Relaxed structures from a DFT study of Ni(acac)2 adsorbed on bare NiSi(010), in the setting Pnma, whose b is the shortest axis

They can include metastable forms and reference structures, such as a clean host or a free molecule. Learned potentials proposed many of the starting structures, and made any amorphous part.

A slab (C10H14Ni81O4Si80), relaxed in r2SCAN+rVV10 with the first 64 atoms held:
189
Lattice="15.057 0 0 -1.2938 15.0013 0 0 0 31" pbc="T T F"
Si 0.959 0.353 5
Si 8.488 0.353 5
Si 4.033 0.986 5
Si 11.562 0.986 5
Ni 6.283 1.199 5
Ni 13.811 1.199 5
Ni 0.978 2.612 5
Ni 8.506 2.612 5
Si 4.4 4.103 5
Si 11.929 4.103 5
Si -0.054 4.736 5
Si 7.474 4.736 5
Ni 2.195 4.949 5
Ni 9.724 4.949 5
Ni 4.419 6.363 5
Ni 11.947 6.363 5
Si 0.312 7.853 5
Si 7.841 7.853 5
Si 3.386 8.487 5
Si 10.915 8.487 5
Ni 5.636 8.699 5
Ni 13.165 8.699 5
Ni 0.331 10.113 5
Ni 7.859 10.113 5
Si 3.753 11.604 5
Si 11.282 11.604 5
Si -0.701 12.237 5
Si 6.827 12.237 5
Ni 1.548 12.45 5
Ni 9.077 12.45 5
Ni 3.772 13.863 5
Ni 11.3 13.863 5
Ni 2.463 1.138 6.674
Ni 9.991 1.138 6.674
Ni 4.686 2.551 6.674
Ni 12.215 2.551 6.674
Si 6.936 2.764 6.674
Si 14.464 2.764 6.674
Si 2.482 3.398 6.674
Si 10.01 3.398 6.674
Ni 5.904 4.888 6.674
Ni 13.432 4.888 6.674
Ni 0.599 6.302 6.674
Ni 8.127 6.302 6.674
Si 2.848 6.515 6.674
Si 10.377 6.515 6.674
Si 5.922 7.148 6.674
Si 13.451 7.148 6.674
Ni 1.816 8.639 6.674
Ni 9.344 8.639 6.674
Ni 4.04 10.052 6.674
Ni 11.568 10.052 6.674
Si 6.289 10.265 6.674
Si 13.818 10.265 6.674
Si 1.835 10.898 6.674
Si 9.363 10.898 6.674
Ni 5.257 12.389 6.674
Ni 12.785 12.389 6.674
Ni -0.048 13.802 6.674
Ni 7.48 13.802 6.674
Si 2.201 14.015 6.674
Si 9.73 14.015 6.674
Si 5.275 14.649 6.674
Si 12.804 14.649 6.674
Si 8.401 0.459 8.217
Si 11.685 0.899 8.234
Si 11.807 4.186 8.215
Si 0.056 4.613 8.192
Si 0.173 7.986 8.171
Si 3.512 8.384 8.187
Si 3.638 11.71 8.196
Si 6.958 12.129 8.196
Ni 1.046 2.561 8.341
Ni 11.888 6.437 8.34
Ni 0.278 10.212 8.348
Si 1.027 0.288 8.401
Si 4.014 1.04 8.359
Ni 13.922 1.157 8.42
Ni 6.249 1.271 8.365
Ni 8.449 2.697 8.383
Si 4.463 4.046 8.414
Ni 2.276 4.908 8.362
Ni 9.655 5.012 8.378
Ni 4.499 6.309 8.383
Si 7.92 7.793 8.423
Si 10.846 8.56 8.42
Ni 5.73 8.654 8.354
Ni 13.094 8.789 8.367
Ni 7.944 10.059 8.371
Si 11.373 11.555 8.422
Si -0.763 12.32 8.418
Ni 9.175 12.409 8.352
Ni 1.494 12.521 8.352
Ni 11.389 13.822 8.376
Ni 3.745 13.943 8.358
Si 7.38 4.813 8.455
Ni 13.434 4.88 9.629
Ni 0.555 6.336 9.575
Ni 1.817 8.647 9.608
Ni 4.03 10.063 9.635
Ni 5.283 12.373 9.625
Ni 10.021 1.125 9.717
Ni 12.245 2.57 9.723
Ni 7.492 13.809 9.663
Si 10.092 3.361 9.932
Si 2.783 6.613 9.869
Si 13.497 7.119 9.897
Si 6.252 10.332 9.915
Si 1.909 10.875 9.908
Si 9.718 14.071 9.934
Si 5.367 14.617 9.92
Si 14.509 2.877 10.002
Ni 2.529 1.107 10.072
Si 10.406 6.461 10.145
Si 2.249 13.911 10.134
Ni 4.611 2.595 10.208
Si 6.89 2.681 10.164
Si 2.304 3.381 10.154
Ni 8.098 6.367 10.247
Si 5.836 7.154 10.171
Ni 9.41 8.638 10.239
Ni 11.564 10.123 10.238
Si 13.857 10.199 10.16
Si 9.294 10.926 10.16
Ni -0.019 13.85 10.229
Si 12.836 14.666 10.198
Ni 5.9 4.854 10.309
Ni 12.873 12.384 10.255
Ni 1.855 5.322 11.422
Ni 13.711 1.443 11.514
Ni 8.748 2.39 11.489
Ni 12.281 6.114 11.529
Si 0.544 7.536 11.543
Ni 5.327 8.995 11.504
Ni 0.678 9.849 11.513
Ni 8.814 12.74 11.528
Ni 4.11 13.596 11.474
Si 8.663 0.072 11.575
Si 4.259 0.697 11.613
Ni 6.495 1.01 11.621
Si 11.373 1.169 11.579
Si 12.057 3.819 11.623
Si 7.779 4.481 11.606
Ni 9.97 4.805 11.581
Si 14.611 5.034 11.565
Ni 4.165 6.601 11.571
Si 7.533 8.198 11.617
Si 11.272 8.23 11.633
Ni 13.478 8.512 11.589
Si 3.031 8.653 11.566
Ni 7.643 10.413 11.602
Si 3.991 11.277 11.584
Si 11.003 11.921 11.639
Si -0.323 11.968 11.637
Ni 1.875 12.254 11.608
Si 6.494 12.458 11.579
Ni 11.164 14.128 11.589
Si 0.921 0.725 11.715
Si 3.977 4.343 11.681
Ni 0.768 3.046 11.86
O 3.416 0.795 13.119
O 3.597 3.426 13.184
C 1.987 0.829 13.388
C 2.267 3.413 13.623
C 1.548 2.234 13.705
Ni 4.699 2.019 13.877
H 2.17 5.541 13.946
H 0.72 13.852 14.202
H 0.652 2.288 14.317
O 5.855 3.307 14.408
C 1.916 4.608 14.455
H 6.181 13.752 14.509
C 0.413 14.854 14.507
O 5.583 0.608 14.58
H 0.855 4.619 14.696
H 7.448 5.161 14.686
H -0.655 14.832 14.732
C 6.993 3.092 14.954
C 6.766 0.658 15.074
H 8.843 4.154 15.155
C 7.495 1.83 15.263
C 7.776 4.322 15.297
H 2.256 0.13 15.413
H 2.5 4.563 15.382
C 6.044 14.326 15.431
H 8.487 1.76 15.686
H 6.999 14.416 15.943
H 5.335 13.773 16.049
H 7.607 4.573 16.348

A slab (C10H14Ni81O4Si80), relaxed in r2SCAN+rVV10 with the first 64 atoms held:
189
Lattice="15.057 0 0 -1.2938 15.0013 0 0 0 31" pbc="T T F"
Si 0.959 0.353 5
Si 8.488 0.353 5
Si 4.033 0.986 5
Si 11.562 0.986 5
Ni 6.283 1.199 5
Ni 13.811 1.199 5
Ni 0.978 2.612 5
Ni 8.506 2.612 5
Si 4.4 4.103 5
Si 11.929 4.103 5
Si -0.054 4.736 5
Si 7.474 4.736 5
Ni 2.195 4.949 5
Ni 9.724 4.949 5
Ni 4.419 6.363 5
Ni 11.947 6.363 5
Si 0.312 7.853 5
Si 7.841 7.853 5
Si 3.386 8.487 5
Si 10.915 8.487 5
Ni 5.636 8.699 5
Ni 13.165 8.699 5
Ni 0.331 10.113 5
Ni 7.859 10.113 5
Si 3.753 11.604 5
Si 11.282 11.604 5
Si -0.701 12.237 5
Si 6.827 12.237 5
Ni 1.548 12.45 5
Ni 9.077 12.45 5
Ni 3.772 13.863 5
Ni 11.3 13.863 5
Ni 2.463 1.138 6.674
Ni 9.991 1.138 6.674
Ni 4.686 2.551 6.674
Ni 12.215 2.551 6.674
Si 6.936 2.764 6.674
Si 14.464 2.764 6.674
Si 2.482 3.398 6.674
Si 10.01 3.398 6.674
Ni 5.904 4.888 6.674
Ni 13.432 4.888 6.674
Ni 0.599 6.302 6.674
Ni 8.127 6.302 6.674
Si 2.848 6.515 6.674
Si 10.377 6.515 6.674
Si 5.922 7.148 6.674
Si 13.451 7.148 6.674
Ni 1.816 8.639 6.674
Ni 9.344 8.639 6.674
Ni 4.04 10.052 6.674
Ni 11.568 10.052 6.674
Si 6.289 10.265 6.674
Si 13.818 10.265 6.674
Si 1.835 10.898 6.674
Si 9.363 10.898 6.674
Ni 5.257 12.389 6.674
Ni 12.785 12.389 6.674
Ni -0.048 13.802 6.674
Ni 7.48 13.802 6.674
Si 2.201 14.015 6.674
Si 9.73 14.015 6.674
Si 5.275 14.649 6.674
Si 12.804 14.649 6.674
Si 8.364 0.467 8.196
Si 11.681 0.87 8.194
Si 11.801 4.217 8.191
Si 0.083 4.612 8.179
Si 0.195 7.969 8.186
Si 3.53 8.371 8.19
Si 3.625 11.732 8.182
Si 6.952 12.13 8.19
Ni 2.299 4.899 8.349
Si 1.047 0.291 8.425
Si 3.963 1.073 8.426
Ni 13.905 1.149 8.352
Ni 6.221 1.284 8.364
Ni 1.07 2.553 8.371
Ni 8.451 2.708 8.37
Si 4.492 4.041 8.425
Si 7.41 4.818 8.418
Ni 9.666 5.028 8.372
Ni 4.511 6.306 8.368
Ni 11.899 6.453 8.371
Si 7.918 7.797 8.402
Si 10.868 8.564 8.398
Ni 5.752 8.655 8.397
Ni 13.113 8.781 8.378
Ni 7.942 10.066 8.356
Ni 0.275 10.209 8.357
Si 11.358 11.528 8.442
Si -0.775 12.32 8.428
Ni 9.17 12.396 8.38
Ni 1.481 12.536 8.37
Ni 11.378 13.803 8.38
Ni 3.715 13.966 8.351
Ni 10.001 1.139 9.634
Ni 12.209 2.559 9.618
Ni 13.459 4.862 9.597
Ni 0.604 6.303 9.604
Ni 1.839 8.632 9.605
Ni 4.038 10.085 9.595
Ni 5.264 12.399 9.61
Ni 7.458 13.822 9.637
Si 14.432 2.827 9.907
Si 10.097 3.379 9.927
Si 2.817 6.584 9.9
Si 13.554 7.095 9.885
Si 6.277 10.376 9.939
Si 1.921 10.868 9.898
Si 9.676 14.095 9.911
Si 5.34 14.63 9.914
Si 6.952 2.665 10.173
Si 2.402 3.431 10.17
Ni 8.133 6.372 10.222
Si 10.422 6.454 10.179
Si 5.869 7.168 10.198
Ni 9.41 8.608 10.167
Si 13.824 10.196 10.167
Si 9.189 10.876 10.217
Si 2.236 13.949 10.166
Si 12.732 14.678 10.169
Ni 2.537 1.138 10.257
Ni 4.668 2.626 10.258
Ni 5.976 4.886 10.252
Ni 11.528 10.099 10.293
Ni 12.842 12.38 10.257
Ni -0.059 13.876 10.25
Ni 13.511 1.526 11.522
Ni 8.845 2.356 11.511
Ni 1.893 5.286 11.518
Ni 12.333 6.089 11.476
Ni 5.325 9.01 11.451
Ni 0.669 9.839 11.481
Ni 8.761 12.778 11.512
Ni 4.117 13.595 11.52
Si 8.732 0.027 11.597
Si 0.657 0.71 11.632
Si 4.405 0.714 11.646
Ni 6.61 0.994 11.631
Si 11.213 1.177 11.586
Ni 0.75 2.93 11.608
Si 12.183 3.772 11.554
Si 4.094 4.455 11.637
Si 7.869 4.471 11.556
Ni 10.066 4.781 11.637
Si -0.413 4.958 11.573
Ni 4.192 6.67 11.601
Si 0.583 7.51 11.567
Si 7.608 8.2 11.648
Ni 13.513 8.48 11.575
Si 3.038 8.7 11.563
Si 3.995 11.267 11.563
Si 10.941 11.936 11.581
Si -0.328 11.963 11.615
Ni 1.873 12.253 11.593
Si 6.458 12.447 11.572
Ni 11.079 14.151 11.594
Si 11.282 8.211 11.664
Ni 7.571 10.416 11.779
O 8.035 7.989 13.292
O 10.611 8.266 13.269
C 7.962 9.448 13.592
H 12.515 10.09 13.79
Ni 9.458 6.871 13.895
C 10.458 9.496 13.913
C 9.22 10.016 14.026
H 5.873 9.307 14.107
H 6.931 3.304 14.366
H 12.843 4.14 14.489
O 8.224 5.685 14.48
O 10.931 5.995 14.479
C 6.807 9.67 14.541
C 11.709 10.009 14.53
H 9.134 10.964 14.547
H 6.691 10.735 14.752
C 8.495 4.56 15.034
H 11.547 10.99 14.976
C 10.928 4.85 15.054
C 7.298 3.708 15.317
C 9.779 4.11 15.331
H 12.057 9.319 15.305
C 12.283 4.33 15.411
H 6.985 9.138 15.483
H 6.499 4.315 15.741
H 9.89 3.144 15.801
H 7.536 2.877 15.976
H 12.227 3.411 15.989
H 12.835 5.09 15.965

A slab (C10H14Ni81O4Si80), relaxed in rev-vdW-DF2 with the first 64 atoms held:
189
Lattice="15.1925 0 0 -1.3054 15.1363 0 0 0 31.279" pbc="T T F"
Si 0.968 0.356 5.045
Si 8.564 0.356 5.045
Si 4.069 0.995 5.045
Si 11.666 0.995 5.045
Ni 6.34 1.21 5.045
Ni 13.935 1.21 5.045
Ni 0.987 2.635 5.045
Ni 8.583 2.635 5.045
Si 4.44 4.14 5.045
Si 12.036 4.14 5.045
Si -0.054 4.779 5.045
Si 7.541 4.779 5.045
Ni 2.215 4.993 5.045
Ni 9.812 4.993 5.045
Ni 4.459 6.42 5.045
Ni 12.055 6.42 5.045
Si 0.315 7.924 5.045
Si 7.912 7.924 5.045
Si 3.417 8.563 5.045
Si 11.013 8.563 5.045
Ni 5.687 8.777 5.045
Ni 13.284 8.777 5.045
Ni 0.334 10.204 5.045
Ni 7.93 10.204 5.045
Si 3.787 11.708 5.045
Si 11.383 11.708 5.045
Si -0.707 12.347 5.045
Si 6.888 12.347 5.045
Ni 1.562 12.562 5.045
Ni 9.159 12.562 5.045
Ni 3.806 13.988 5.045
Ni 11.402 13.988 5.045
Ni 2.485 1.148 6.734
Ni 10.081 1.148 6.734
Ni 4.728 2.574 6.734
Ni 12.325 2.574 6.734
Si 6.998 2.789 6.734
Si 14.594 2.789 6.734
Si 2.504 3.429 6.734
Si 10.1 3.429 6.734
Ni 5.957 4.932 6.734
Ni 13.553 4.932 6.734
Ni 0.604 6.359 6.734
Ni 8.2 6.359 6.734
Si 2.874 6.574 6.734
Si 10.47 6.574 6.734
Si 5.975 7.212 6.734
Si 13.572 7.212 6.734
Ni 1.832 8.717 6.734
Ni 9.428 8.717 6.734
Ni 4.076 10.143 6.734
Ni 11.672 10.143 6.734
Si 6.346 10.357 6.734
Si 13.942 10.357 6.734
Si 1.851 10.996 6.734
Si 9.447 10.996 6.734
Ni 5.304 12.5 6.734
Ni 12.9 12.5 6.734
Ni -0.048 13.926 6.734
Ni 7.547 13.926 6.734
Si 2.221 14.141 6.734
Si 9.818 14.141 6.734
Si 5.323 14.781 6.734
Si 12.919 14.781 6.734
Si 8.526 0.446 8.33
Si 11.76 0.944 8.346
Si 11.942 4.2 8.317
Si 0.035 4.68 8.287
Si 0.203 8.045 8.26
Si 3.53 8.489 8.279
Si 3.708 11.806 8.295
Si 7.006 12.277 8.3
Si 4.062 1.056 8.429
Ni 6.319 1.268 8.425
Ni 1.038 2.596 8.41
Ni 2.281 4.959 8.427
Ni 9.756 5.04 8.443
Ni 4.528 6.38 8.446
Ni 12.002 6.477 8.405
Ni 5.772 8.742 8.419
Ni 13.229 8.854 8.428
Ni 8.003 10.165 8.433
Ni 0.293 10.292 8.41
Ni 9.249 12.526 8.426
Ni 1.525 12.622 8.414
Ni 11.471 13.96 8.431
Ni 3.785 14.062 8.431
Si 1.034 0.308 8.466
Ni 14.027 1.174 8.488
Ni 8.531 2.707 8.455
Si 4.497 4.104 8.471
Si 7.464 4.863 8.52
Si 7.992 7.885 8.484
Si 10.966 8.633 8.478
Si 11.481 11.676 8.486
Si -0.745 12.428 8.475
Ni 0.553 6.396 9.71
Ni 1.836 8.722 9.743
Ni 13.55 4.919 9.776
Ni 4.066 10.158 9.78
Ni 5.341 12.484 9.785
Ni 7.567 13.937 9.842
Ni 10.122 1.127 9.922
Ni 12.352 2.593 9.902
Si 10.151 3.39 10.036
Si 2.807 6.658 9.955
Si 13.597 7.181 9.986
Si 6.314 10.403 10.011
Si 1.908 10.97 9.999
Si 9.821 14.166 10.043
Si 5.399 14.756 10.014
Ni 2.537 1.127 10.142
Si 14.635 2.883 10.097
Si 6.925 2.734 10.209
Si 2.325 3.42 10.225
Si 10.501 6.522 10.21
Si 5.89 7.223 10.235
Si 13.995 10.284 10.225
Si 9.406 10.997 10.213
Si 2.253 14.035 10.2
Si 12.943 14.762 10.229
Ni 4.635 2.626 10.265
Ni 8.17 6.426 10.297
Ni 9.497 8.706 10.294
Ni 11.688 10.189 10.282
Ni 12.998 12.475 10.301
Ni -0.021 13.968 10.293
Ni 5.931 4.91 10.362
Ni 1.899 5.349 11.531
Ni 13.919 1.376 11.608
Ni 8.724 2.493 11.581
Ni 12.352 6.213 11.646
Ni 5.419 9.032 11.616
Ni 0.651 9.963 11.63
Ni 8.992 12.751 11.628
Ni 4.087 13.766 11.568
Si 8.652 0.173 11.701
Si 4.261 0.731 11.687
Ni 6.489 1.075 11.699
Si 11.605 1.102 11.704
Si 7.768 4.584 11.73
Ni 9.984 4.89 11.665
Si -0.414 5.042 11.705
Ni 4.224 6.635 11.661
Si 0.505 7.632 11.68
Si 7.64 8.221 11.728
Si 11.334 8.337 11.748
Ni 13.565 8.608 11.678
Si 3.101 8.698 11.696
Ni 7.758 10.45 11.684
Si 3.994 11.434 11.711
Si -0.363 12.098 11.749
Ni 1.853 12.381 11.699
Si 6.651 12.525 11.704
Ni 11.325 14.172 11.685
Si 0.959 0.688 11.814
Si 12.072 3.928 11.757
Si 4.036 4.364 11.779
Si 11.176 11.941 11.757
Ni 0.804 3.037 11.94
O 3.44 0.759 13.217
O 3.688 3.412 13.293
C 2.02 0.83 13.497
C 1.607 2.248 13.807
C 2.366 3.41 13.753
Ni 4.801 1.938 13.981
H 2.277 5.552 14.065
H 0.692 13.978 14.323
H 0.706 2.321 14.425
O 6.029 3.18 14.536
H 8.595 4.323 14.61
C 2.023 4.614 14.583
C 0.408 14.997 14.625
O 5.604 0.459 14.701
H 6.248 13.706 14.691
H 0.957 4.629 14.84
H -0.668 15.004 14.854
C 7.117 2.896 15.169
C 6.762 0.457 15.265
H 2.275 0.13 15.536
C 7.523 1.604 15.519
C 7.983 4.078 15.496
H 2.622 4.574 15.511
C 5.967 14.228 15.622
H 7.361 4.955 15.72
H 8.481 1.486 16.022
H 5.169 13.638 16.095
H 8.659 3.867 16.334
H 6.843 14.276 16.279

A slab (C10H14Ni81O4Si80), relaxed in vdW-DF2 with the first 64 atoms held:
189
Lattice="15.6532 0 0 -1.345 15.5953 0 0 0 32.2276" pbc="T T F"
Si 0.997 0.367 5.198
Si 8.824 0.367 5.198
Si 4.193 1.025 5.198
Si 12.02 1.025 5.198
Ni 6.532 1.247 5.198
Ni 14.358 1.247 5.198
Ni 1.017 2.715 5.198
Ni 8.843 2.715 5.198
Si 4.574 4.266 5.198
Si 12.401 4.266 5.198
Si -0.056 4.923 5.198
Si 7.77 4.923 5.198
Ni 2.282 5.145 5.198
Ni 10.109 5.145 5.198
Ni 4.594 6.615 5.198
Ni 12.42 6.615 5.198
Si 0.324 8.164 5.198
Si 8.151 8.164 5.198
Si 3.52 8.823 5.198
Si 11.347 8.823 5.198
Ni 5.859 9.043 5.198
Ni 13.686 9.043 5.198
Ni 0.344 10.514 5.198
Ni 8.17 10.514 5.198
Si 3.902 12.063 5.198
Si 11.729 12.063 5.198
Si -0.729 12.722 5.198
Si 7.097 12.722 5.198
Ni 1.609 12.943 5.198
Ni 9.436 12.943 5.198
Ni 3.921 14.412 5.198
Ni 11.748 14.412 5.198
Ni 2.56 1.183 6.938
Ni 10.387 1.183 6.938
Ni 4.872 2.652 6.938
Ni 12.699 2.652 6.938
Si 7.211 2.873 6.938
Si 15.037 2.873 6.938
Si 2.58 3.533 6.938
Si 10.406 3.533 6.938
Ni 6.138 5.082 6.938
Ni 13.964 5.082 6.938
Ni 0.623 6.552 6.938
Ni 8.449 6.552 6.938
Si 2.961 6.773 6.938
Si 10.788 6.773 6.938
Si 6.157 7.431 6.938
Si 13.984 7.431 6.938
Ni 1.888 8.981 6.938
Ni 9.714 8.981 6.938
Ni 4.2 10.45 6.938
Ni 12.026 10.45 6.938
Si 6.538 10.672 6.938
Si 14.365 10.672 6.938
Si 1.908 11.33 6.938
Si 9.734 11.33 6.938
Ni 5.465 12.88 6.938
Ni 13.291 12.88 6.938
Ni -0.05 14.349 6.938
Ni 7.776 14.349 6.938
Si 2.288 14.57 6.938
Si 10.115 14.57 6.938
Si 5.484 15.229 6.938
Si 13.311 15.229 6.938
Si 8.856 0.415 8.644
Si 4.236 1.049 8.635
Si 12.078 1.032 8.641
Ni 0.996 2.712 8.639
Si 12.378 4.306 8.629
Si -0.01 4.902 8.614
Si 0.296 8.264 8.574
Si 3.572 8.833 8.624
Ni 13.681 9.055 8.645
Si 3.909 12.113 8.637
Si 7.166 12.708 8.62
Ni 11.74 14.422 8.648
Si 1.011 0.371 8.684
Ni 6.551 1.224 8.667
Ni 14.4 1.212 8.712
Ni 8.801 2.738 8.675
Si 4.596 4.282 8.676
Si 7.76 4.936 8.699
Ni 2.313 5.113 8.682
Ni 10.1 5.115 8.671
Ni 4.587 6.613 8.663
Ni 12.373 6.638 8.652
Si 8.168 8.185 8.659
Si 11.37 8.841 8.65
Ni 5.893 9.003 8.664
Ni 8.162 10.509 8.66
Ni 0.312 10.567 8.663
Si 11.757 12.098 8.652
Si -0.691 12.783 8.667
Ni 1.626 12.926 8.651
Ni 9.48 12.908 8.665
Ni 3.891 14.439 8.7
Ni 0.58 6.649 10.194
Ni 13.985 5.093 10.283
Si 2.907 6.874 10.29
Si 13.989 7.403 10.331
Ni 1.921 8.984 10.326
Ni 4.189 10.489 10.323
Ni 5.566 12.832 10.329
Ni 7.818 14.383 10.332
Si 5.598 15.166 10.344
Ni 2.604 1.159 10.365
Ni 10.491 1.157 10.384
Ni 12.699 2.705 10.382
Si 7.127 2.862 10.411
Si 15.002 2.958 10.368
Si 2.511 3.453 10.411
Si 10.441 3.475 10.376
Ni 8.419 6.593 10.412
Si 10.74 6.774 10.407
Si 6.16 7.349 10.415
Ni 9.779 8.961 10.405
Ni 12.018 10.517 10.399
Si 6.502 10.664 10.377
Si 14.323 10.682 10.408
Si 1.929 11.277 10.369
Si 9.755 11.278 10.409
Ni 13.374 12.874 10.414
Si 2.198 14.536 10.409
Si 10.117 14.574 10.394
Si 13.304 15.18 10.419
Ni 4.793 2.71 10.488
Ni 6.165 5.016 10.538
Ni -0.096 14.464 10.578
Ni 2.183 5.274 11.71
Ni 4.006 14.339 11.745
Si 4.354 0.82 11.938
Ni 6.615 1.191 11.914
Ni 14.492 1.295 11.907
Ni 8.856 2.713 11.873
Ni 10.162 5.12 11.915
Ni 12.461 6.618 11.907
Ni 4.511 6.652 11.895
Ni 5.85 9.034 11.899
Ni 13.737 9.011 11.908
Ni 0.358 10.478 11.914
Ni 8.155 10.543 11.923
Ni 1.679 12.883 11.934
Ni 9.475 12.945 11.926
Ni 0.867 3.049 12.032
Si 0.247 8.141 12.049
Si 3.861 12.079 12.043
Ni 11.759 14.456 11.966
Si 8.81 0.418 12.055
Si 12.193 0.986 12.074
Si 12.339 4.326 12.082
Si 4.278 4.366 12.145
Si 7.909 4.828 12.107
Si -0.11 5.209 12.096
Si 8.048 8.259 12.074
Si 11.468 8.734 12.059
Si 3.559 8.769 12.065
Si 11.66 12.158 12.087
Si -0.588 12.6 12.079
Si 7.196 12.663 12.055
Si 1.1 0.723 12.207
O 3.668 0.839 13.534
O 4.051 3.477 13.749
C 2.241 0.956 13.903
Ni 5.147 1.904 14.425
C 1.974 2.364 14.386
C 2.788 3.457 14.39
H 2.547 5.597 14.513
H 0.839 14.509 14.631
H 1.06 2.468 14.961
C 0.621 15.513 15.002
O 5.89 0.323 15.113
O 6.468 3.078 15.065
H 9.025 4.134 15.116
H 6.335 13.895 15.109
C 2.49 4.716 15.159
H -0.428 15.55 15.304
H 1.498 4.677 15.611
C 7.046 0.257 15.693
C 7.547 2.694 15.674
H 2.593 0.111 15.879
H 3.24 4.842 15.946
C 7.866 1.361 15.98
C 8.507 3.812 16.026
C 6.147 14.445 16.037
H 7.955 4.671 16.408
H 8.808 1.172 16.476
H 5.349 13.922 16.568
H 7.054 14.442 16.639
H 9.249 3.492 16.755
